Relaxed structures: amorphous Sb48In10Te27Se15

A learned potential made each cell by melting and quenching, and DFT then relaxed it at 0 K.

A cell of the glass, with its volume free (10 In, 48 Sb, 15 Se and 27 Te atoms), relaxed in r2SCAN+rVV10:
100
Lattice="14.8462 0 0 0 14.8462 0 0 0 14.8462" pbc="T T T"
Sb 6.422 14.537 0.526
Se 12.153 14.494 0.499
Te 1.428 6.397 0.737
Te 7.38 8.78 0.651
Te 12.062 4.207 0.915
In 6.532 6.048 0.851
Se 11.258 10.326 0.865
Te 0.707 1.97 0.971
Se 0.13 11.366 1.142
Sb 13.196 8.621 1.361
Te 6.397 3.223 1.668
Sb 11 6.764 1.701
Sb 10.132 13.213 2.063
Se 3.169 0.176 2.451
In 2.129 12.566 2.477
Sb 13.832 14.49 2.544
Se 4.353 11.172 2.688
Sb 3.666 3.815 3.016
Sb 4.52 6.563 2.959
Te 9.95 1 3.196
Sb 5.839 13.994 3.39
Te 8.321 5.808 3.619
In 7.358 8.939 3.732
Te 8.003 12.045 3.832
Te 12.182 12.511 3.914
Sb 12.759 1.931 4.019
Sb 2.18 7.807 4.066
Te 1.134 5.113 4.222
Sb 13.414 9.03 4.247
Sb 7.155 1.767 4.617
Te 10.631 9.509 4.66
In 2.049 0.305 4.824
Te 0.687 12.634 4.944
Sb 12.869 6.275 5.021
Sb 4.434 10.352 5.188
Se 0.414 2.212 5.351
Sb 6.097 6.056 5.398
In 9.436 3.769 5.537
Sb 4.876 3.405 5.653
Sb 9.97 13.573 6.035
Sb 10.398 7.2 6.251
Sb 12.148 0.566 6.478
Te 4.161 14.516 6.573
Sb 6.475 11.788 6.737
Sb 3.024 7.477 6.811
Sb 1.667 4.908 7.008
Te 7.907 9.355 7.047
Sb 2.736 11.886 7.068
Te 7.874 0.538 7.171
Te 0.967 9.257 7.541
Se 7.983 5.137 7.635
Sb 14.159 6.555 7.582
Sb 10.422 2.235 8.019
Te 13.504 11.993 8.189
Sb 6.364 3.312 8.5
Te 12.502 4.328 8.565
Sb 11.544 8.394 8.647
Se 4.839 11.108 8.725
Sb 13.934 14.784 8.695
Sb 2.811 1.159 8.792
Sb 10.552 12.655 8.884
Sb 5.448 7.668 8.998
Sb 9.307 10.078 9.429
Te 4.484 5.069 9.796
Se 2.067 13.744 9.823
Sb 10.489 5.99 9.886
Se 5.023 0.932 10.103
Sb 11.513 0.393 10.268
Sb 3.185 8.945 10.507
Sb 13.944 10.116 10.48
Te 8.187 13.796 10.477
Te 8.108 3.051 10.92
Te 7.566 7.862 11.03
In 4.261 13.515 11.394
Se 1.735 6.948 11.466
Sb 14.742 4.26 11.637
Te 2.204 2.518 11.692
Sb 6.376 11.58 11.7
Sb 1.291 11.595 11.81
In 6.802 5.365 11.936
Te 11.757 10.775 12.053
Te 13.067 2.006 12.238
Te 12.074 6.216 12.27
Se 14.507 13.502 12.557
Sb 6.573 1.333 12.704
Te 4.654 9.303 12.881
Sb 9.655 13.784 12.94
Sb 10.798 3.748 13.216
In 1.385 0.473 13.52
Sb 0.423 8.03 13.479
Se 4.765 5.373 13.632
Se 3.437 13.755 13.897
Se 8.65 5.445 14.038
Sb 9.803 7.901 14.143
Sb 4.572 2.821 14.273
Sb 2.15 10.265 14.25
Sb 7.64 12.11 14.311
In 12.949 12.109 14.364
In 14.74 4.305 14.507
Sb 8.774 1.311 14.565

A cell of the glass, with its volume free (10 In, 48 Sb, 15 Se and 27 Te atoms), relaxed in r2SCAN+rVV10:
100
Lattice="14.877 0 0 0 14.877 0 0 0 14.877" pbc="T T T"
Se 11.652 5.219 0.542
Sb 4.136 11.87 0.685
Te 9.314 2.063 0.828
Sb 6.585 2.817 0.796
In 10.188 12.232 0.768
Sb 2.209 8.312 1.163
In 14.005 11.999 1.523
Sb 0.443 6.074 1.735
Sb 4.603 6.748 1.743
Te 7.215 10.177 1.694
Te 14.289 2.636 1.89
Sb 12.54 7.095 2.086
Te 6.264 13.873 2.122
Sb 12.448 0.344 2.176
Sb 9.306 8.258 2.292
Se 11.868 10.839 2.584
Sb 8.996 14.144 2.706
Sb 1.644 1.075 2.83
In 10.373 4.162 2.78
Te 3.261 3.44 2.986
Te 8.001 5.847 3.03
Se 3.148 12.116 3.321
Se 14.202 13.822 3.424
In 2.384 9.527 3.785
Sb 5.324 1.777 4.242
Sb 5.7 8.975 4.218
Se 14.874 10.514 4.532
Sb 12.705 4.758 4.577
Te 8.685 12.015 4.618
In 11.51 11.788 4.964
Sb 5.14 11.81 5.106
Sb 12.409 1.933 5.166
Sb 8.53 8.933 5.214
Sb 13.736 8.3 5.349
Sb 9.563 2.598 5.467
Sb 0.979 4.396 5.529
Sb 2.271 7.15 5.522
Te 1.058 1.225 5.593
Sb 3.75 14.73 5.766
Sb 7.866 0.329 5.992
Sb 8.357 6.167 6.14
Sb 5.76 3.685 6.412
Te 4.908 7.228 6.409
Se 11.845 13.78 6.579
Te 11.602 9.537 6.689
Sb 1.047 12.392 6.677
Sb 11.261 5.845 6.854
Te 3.319 10.748 7.058
Se 7.461 10.264 7.462
Sb 9.466 13.311 7.58
Te 3.263 3.68 7.726
Sb 0.568 7.914 7.704
Se 6.985 1.904 7.943
Te 12.948 2.18 7.968
Sb 14.359 5.131 7.966
Sb 10.376 3.417 8.149
Sb 4.377 0.536 8.54
Sb 14.353 10.877 8.625
Te 1.578 14.51 8.79
Te 8.04 6.691 9.138
Te 5.693 12.941 9.099
Sb 6.312 8.998 9.356
Te 9.938 0.215 9.778
Sb 10.093 10.533 9.798
Sb 10.7 7.618 9.895
Sb 4.775 4.714 10.125
Te 3.068 6.982 10.055
Te 13.418 13.226 10.073
Sb 1.825 10.672 10.307
Sb 0.6 4.553 10.692
Se 13.678 7.657 10.828
In 7.434 14.262 10.786
Sb 2.82 2.723 10.918
Sb 1.058 13.301 11.328
Sb 13.868 2.185 11.406
Te 7.801 10.389 11.407
Sb 8.244 2.957 11.569
Se 6.064 1.534 11.661
Te 11.661 3.877 11.727
Te 11.654 11.218 12.082
Se 9.965 7.163 12.313
Sb 0.114 9.422 12.265
Se 5.904 5.823 12.545
Sb 2.517 7.689 12.844
Sb 9.977 1.114 12.991
In 12.483 6.434 12.989
Te 4.533 9.703 13.063
Se 8.279 13.896 13.333
Te 2.989 2.754 13.827
In 0.078 2.973 13.937
Sb 7.893 4.647 13.88
Se 0.163 5.667 13.993
Sb 10.077 9.757 14.004
Se 3.769 13.978 14.115
In 3.866 5.418 14.23
In 6.094 0.352 14.298
Te 12.555 13.795 14.551
Sb 6.366 8.164 14.716
Te 1.29 11.404 14.743
Te 12.739 8.901 14.75

A cell of the glass, with its volume free (10 In, 48 Sb, 15 Se and 27 Te atoms), relaxed in r2SCAN+rVV10:
100
Lattice="14.7618 0 0 0 14.7618 0 0 0 14.7618" pbc="T T T"
Sb 8.101 13.535 0.167
Sb 9.856 1.079 0.326
Se 13.01 8.947 0.445
Te 0.581 5.404 0.64
Te 7.665 2.852 0.894
Sb 6.439 10.794 1.107
Sb 10.951 10.222 1.322
Sb 8.788 6.798 1.353
Sb 0.838 12.482 1.445
In 12.716 12.653 1.66
In 6.047 0.126 1.775
In 12.835 6.655 1.941
Sb 3.583 8.363 1.909
Sb 2.007 0.889 1.996
Sb 0.01 2.992 1.987
Se 4.412 12.238 2.105
Te 5.036 4.259 2.435
Se 6.132 8.494 2.438
Sb 8.609 12.184 2.668
Sb 0.658 10.047 2.973
Sb 2.711 5.879 3.266
Te 10.327 8.176 3.297
Te 11.952 4.195 3.434
Te 11.335 14.392 3.431
Sb 4.254 1.776 3.476
Se 7.91 5.216 4.071
Se 7.226 13.868 4.114
Te 12.962 10.515 4.321
Te 14.68 7.053 4.381
Sb 7.807 2.681 4.586
Sb 0.146 0.713 4.778
Sb 4.723 12.29 4.795
Sb 1.559 3.307 5.047
Sb 2.49 10.318 5.206
Te 6.792 10.253 5.295
Sb 10.136 5.694 5.352
Sb 12.929 13.087 5.559
Sb 13.79 4.689 5.659
Te 4.024 6.353 5.826
Sb 10.255 2.872 6.218
Sb 2.388 14.518 6.335
Te 5.847 2.862 6.646
Sb 0.951 12.09 6.844
Te 9.148 14.44 6.802
Se 10.154 10.24 6.876
In 1.875 7.902 6.968
Te 13.352 1.272 7.198
In 5.819 8.322 7.228
Se 8.098 6.784 7.323
Sb 7.794 11.549 7.732
Sb 2.526 3.274 7.772
Te 12.201 7.182 7.858
In 6.666 0.438 8.045
Sb 14.157 9.196 8.022
Te 5.104 12.852 7.971
Sb 12.006 11.618 8.264
In 7.175 4.606 8.539
Te 0.778 5.335 8.559
Sb 0.998 0.976 8.674
Te 9.557 3.168 8.948
In 9.648 8.514 9
Te 3.695 8.987 8.966
Sb 10.646 14.048 9.181
Se 7.238 9.584 9.505
Sb 1.93 11.574 9.574
Sb 11.967 5.238 10.007
Se 6.018 1.663 10.278
Te 14.139 12.96 10.379
Se 13.537 2.469 10.53
Te 5.258 5.504 10.477
Sb 8.278 13.05 10.485
Sb 3.44 13.962 10.537
Se 11.222 10.069 10.636
Sb 0.581 9.073 10.669
Se 9.791 6.482 10.998
Sb 2.104 5.944 11.071
In 12.031 0.521 11.514
Sb 2.247 3.121 11.638
Te 13.869 6.666 11.791
Sb 6.68 7.647 12.026
Sb 7.193 0.321 12.173
Te 5.232 12.795 12.346
Te 9.795 2.099 12.421
Sb 13.819 10.941 12.361
In 9.68 11.472 12.407
Se 4.726 9.165 12.742
Te 1.533 14.445 12.698
Sb 14.383 3.579 12.817
Sb 11.154 7.888 12.918
Sb 6.427 3.73 13.049
Te 11.713 13.238 13.584
Sb 1.673 11.313 13.656
Sb 3.388 7.297 13.981
Sb 3.714 3.356 14.084
Se 1.171 8.666 14.135
Se 6.369 6.121 14.171
Sb 8.854 9.269 14.196
Sb 3.67 0.474 14.433
Te 13.63 1.492 14.641
Te 10.911 5.536 14.637

A cell of the glass, with its volume free (10 In, 48 Sb, 15 Se and 27 Te atoms), relaxed in r2SCAN+rVV10:
100
Lattice="14.9123 0 0 0 14.9123 0 0 0 14.9123" pbc="T T T"
Sb 9.168 1.815 0.102
In 13.675 7.799 0.244
Te 2.23 4.524 0.299
Se 4.775 1.944 0.421
Se 5.923 10.378 0.835
Sb 4.423 6.16 0.96
Sb 11.816 9.833 0.962
Sb 6.417 4.013 1.206
In 9.706 6.497 1.169
Sb 0.368 13.779 1.189
Te 7.814 14.485 1.362
Te 12.379 13.747 1.452
Te 1.094 7.731 1.943
In 2.254 10.464 2.143
Te 10.19 3.36 2.324
In 5.197 0.689 2.706
Te 7.396 6.836 2.802
Sb 6.427 11.962 2.869
Te 11.88 6.791 3.084
Te 14.644 11.196 3.37
Te 1.599 1.38 3.494
Te 9.472 10.661 3.559
Te 4.029 13.169 3.635
Sb 4.266 6.217 3.887
Se 5.343 3.007 4.039
Sb 9.91 14.023 3.993
Sb 12.996 2.025 4.236
Se 1.883 5.249 4.237
Sb 3.916 9.185 4.229
Sb 14.595 8.531 4.336
Sb 10.179 1.915 4.78
Sb 8.851 5.338 4.825
In 10.689 8.585 4.918
Sb 6.883 9.971 4.891
Sb 2.744 3.086 5.501
Sb 13.474 4.666 5.481
Sb 1.106 14.34 5.492
Te 12.137 13.143 5.609
Sb 7.629 14.318 5.777
Sb 7.118 3.254 6.189
Te 1.91 9.127 6.162
Se 8.746 7.446 6.435
Sb 13.719 0.769 6.709
Se 11.247 4.682 6.843
Te 12.54 9.179 7.006
Sb 6.806 11.902 7.118
Sb 3.804 6.593 7.194
Te 2.969 0.443 7.365
Te 0.287 3.264 7.356
Sb 9.411 10.772 7.645
Te 9.31 0.377 7.849
Te 4.97 4.045 7.893
In 10.997 7.015 8.12
Te 0.405 11.975 8.197
Sb 3.26 12.594 8.213
Sb 11.054 13.097 8.203
Sb 5.733 8.324 8.507
Sb 14.752 7.146 8.663
Se 8.008 3.753 9.01
Sb 12.409 3.165 9.332
Te 2.209 5.7 9.452
Sb 5.84 0.356 9.764
Te 3.861 9.886 9.957
Se 0.232 0.541 10.104
Sb 9.277 7.433 10.347
Sb 0.4 9.471 10.419
Sb 8.151 13.596 10.425
Sb 13.001 5.771 10.525
Sb 9.158 10.298 10.474
In 13.984 13.054 10.523
Se 4.049 13.511 10.615
Sb 9.847 3.417 10.711
Sb 6.311 6.349 10.682
Te 12.573 10.451 10.999
Se 2.577 2.586 11.325
In 6.354 10.463 11.338
Sb 13.732 2.099 11.646
Sb 3.669 6.714 11.795
Sb 9.263 0.846 11.971
Se 6.174 1.604 11.971
Se 1.16 12.31 12.116
In 2.081 0.07 12.218
Sb 12.002 14.793 12.238
Sb 11.099 7.326 12.54
Sb 0.07 5.129 12.723
Se 7.259 12.615 12.759
Sb 3.968 3.966 12.979
Te 0.677 7.976 12.959
Te 6.358 8.153 12.953
Te 7.462 4.695 13.459
Sb 10.338 4.808 13.812
Sb 12.192 11.847 13.824
In 5.976 14.71 13.947
Sb 0.071 11.454 14.308
Te 0.502 1.058 14.423
Te 9.495 8.957 14.472
Sb 3.725 11.027 14.562
Se 3.621 13.662 14.571
Se 13.293 5.182 14.71
Sb 12.019 1.184 14.846

A cell of the glass, with its volume free (10 In, 48 Sb, 15 Se and 27 Te atoms), relaxed in r2SCAN+rVV10:
100
Lattice="14.8412 0 0 0 14.8412 0 0 0 14.8412" pbc="T T T"
Sb 5.137 11.52 0.014
Sb 11.968 6.087 0.136
Se 13.887 12.526 0.296
Sb 0.826 14.472 0.264
Te 11.234 2.101 0.368
Te 0.445 4.111 0.665
Sb 4.877 4.457 0.813
Sb 8.039 8.962 0.844
Sb 1.908 6.532 1.019
Te 4.889 8.83 1.02
Te 11.154 9.311 0.959
Sb 14.437 8.278 1.291
In 3.462 0.157 1.725
In 10.07 11.704 1.724
Se 1.12 10.276 2.01
Te 8.153 6.568 2.293
Te 14.059 0.785 2.368
Te 8.684 2.359 2.785
Se 10.799 13.932 2.807
Te 4.41 2.631 2.959
Te 4.739 12.73 3.047
Se 7.978 10.617 3.092
Sb 8.217 14.391 3.079
Te 12.329 4.526 3.752
Sb 1.728 6.491 3.894
Sb 4.945 9.223 3.936
In 13.472 7.169 4.034
Sb 1.312 0.811 4.192
Te 4.567 6.505 4.384
In 8.708 8.326 4.438
Sb 1.888 9.594 4.388
Sb 2.356 12.508 4.499
Se 13.631 12.23 4.609
Sb 1.125 3.689 4.884
Te 11.384 9.002 5.078
Sb 10.038 5.297 5.229
Sb 9.119 2.553 5.527
Se 6.748 3.83 5.715
Sb 11.199 12.846 5.674
Sb 12.034 0.835 5.868
Te 8.075 14.163 5.853
Sb 5.197 1.36 6.105
Sb 14.399 10.344 6.23
Sb 14.728 14.762 6.549
Sb 13.506 4.023 6.606
Se 7.508 7.484 6.6
Se 14.208 6.524 6.683
Sb 3.113 3.362 6.902
Sb 3.529 11.864 7.057
Sb 5.765 9.423 7.162
Sb 8.215 10.98 7.402
Se 10.833 5.333 7.699
In 11.816 7.817 7.703
Te 2.532 8.006 7.897
Sb 3.788 14.462 8.137
Se 11.377 1.582 8.226
Sb 0.866 12.057 8.167
Sb 7.331 4.212 8.275
Te 11.887 11.974 8.354
Sb 1.473 1.552 8.466
Te 4.883 5.538 8.628
Te 6.185 1.622 8.724
Se 7.105 12.726 9.032
In 0.675 6.425 9.272
Te 14.471 3.812 9.444
Te 9.699 9.362 9.435
In 1.452 9.796 9.837
In 12 14.395 9.761
Te 13.567 8.548 9.93
In 4.926 11.18 9.857
Sb 8.33 6.98 10.115
Sb 5.555 7.732 10.292
Se 14.504 14.315 10.58
Sb 3.454 13.515 10.949
Se 11.685 5.889 11.086
Te 9.775 0.259 11.461
Sb 10.143 3.82 11.564
Sb 8.028 12.477 11.617
Sb 5.86 3.618 11.658
Sb 5.987 14.66 11.733
Te 2.79 2.607 11.819
Te 2.285 6.183 11.964
Se 11.642 11.698 12.15
Te 6.213 10.242 12.39
In 0.287 1.171 12.452
Sb 2.346 9.016 12.523
Sb 12.494 2.486 12.736
Sb 5.056 6.142 12.723
Sb 14.177 11.636 12.702
Sb 11.21 7.964 12.934
Sb 13.744 5.075 12.968
Te 8.442 7.077 13.063
Sb 14.421 8.789 13.257
Te 2.698 12.166 13.652
Sb 11.08 13.814 13.656
Sb 6.841 2.818 14.248
Sb 9.661 4.428 14.394
Te 5.714 0.129 14.547
Se 8.798 12.912 14.521
Sb 2.799 2.682 14.65

A cell of the glass, with its volume free (10 In, 48 Sb, 15 Se and 27 Te atoms), relaxed in r2SCAN+rVV10:
100
Lattice="14.8009 0 0 0 14.8009 0 0 0 14.8009" pbc="T T T"
Te 7.748 5.387 0.101
In 7.385 10.069 0.144
Sb 11.186 11.071 0.122
Sb 3.966 2.277 0.335
Te 13.214 4.902 0.663
Se 1.446 2.838 1.063
Sb 6.365 14.449 1.158
Sb 5.3 6.287 1.277
Te 2.84 9.957 1.35
In 0.231 8.782 1.538
Te 13.663 11.594 1.469
Sb 9.228 14.664 1.504
Sb 9.454 2.768 1.713
Sb 11.038 8.316 1.856
Se 2.015 6.394 2.286
Te 6.105 11.814 2.283
Te 2.158 14.071 2.272
Sb 14.536 0.804 2.765
Te 5.159 3.757 2.77
Sb 8.639 10.632 2.946
Te 6.781 7.869 3.177
Sb 11.867 2.373 3.363
In 2.373 4.037 3.447
Sb 10.231 5.974 3.351
Sb 12.933 5.048 3.48
Sb 10.303 12.947 3.494
Sb 5.323 0.637 3.757
Se 14.019 8.431 3.98
Sb 13.334 10.932 4.255
Sb 1.487 11.651 4.4
Sb 4.328 8.719 4.481
Se 0.589 2.515 4.722
Sb 4.497 12.694 4.767
Se 13.427 14.261 4.776
Te 7.703 1.467 5.057
Sb 10.55 8.106 5.301
Sb 8.727 13.763 5.823
Sb 10.862 2.855 6.002
Sb 2.403 0.873 6.107
In 4.787 6.459 6.125
Sb 5.958 10.517 6.08
Se 2.96 4.555 6.174
Se 7.064 5.144 6.162
Sb 0.517 13.496 6.42
Sb 0.677 5.898 6.508
Sb 7.947 7.568 6.501
Te 1.741 9.678 6.57
Sb 11.141 0.129 7.008
Te 12.349 6.985 7.153
Se 4.051 13.568 7.242
Sb 13.308 3.882 7.414
Te 10.281 10.856 7.575
Sb 3.844 10.949 8.038
In 13.451 11.35 8.316
Sb 5.889 1.977 8.363
Te 14.073 1.258 8.619
Sb 1.978 2.206 8.693
Sb 8.514 3.252 8.65
Te 4.608 7.887 8.722
Te 6.975 12.574 8.939
Se 8.762 6.987 8.963
Te 1.212 6.769 9.157
In 11.035 8.653 9.186
Te 9.986 0.984 9.532
Se 1.267 12.924 9.767
Sb 11.887 4.675 9.926
Sb 7.092 8.755 10.103
In 3.152 0.001 10.205
In 9.317 11.824 10.303
Se 13.413 9.081 10.411
Sb 6.037 14.795 10.437
Te 4.942 3.167 10.777
Te 11.955 12.98 10.775
Sb 3.918 6.244 10.993
Sb 1.936 10.645 10.967
Sb 12.839 2.152 11.127
Sb 14.161 5.965 11.221
Sb 7.753 4.093 11.375
Se 9.764 9.416 11.432
Te 0.459 3.464 11.994
Se 6.297 7.256 12.05
Te 4.46 11.477 12.004
In 12.24 10.505 12.278
Sb 14.6 14.11 12.334
Te 10.461 5.253 12.462
Sb 8.349 1.583 12.696
Te 2.418 7.893 12.841
Te 2.448 0.364 13.035
Te 7.938 12.25 13.109
Sb 0.517 11.46 13.384
Sb 10.864 2.769 13.849
Se 3.963 4.526 13.832
Sb 10.525 13.705 13.817
In 4.818 9.177 13.91
Te 9.195 7.851 14.512
Sb 2.978 12.524 14.523
Sb 13.018 7.593 14.637
Te 13.127 0.234 14.665
Se 6.925 2.457 14.714
Sb 1.477 5.243 14.702
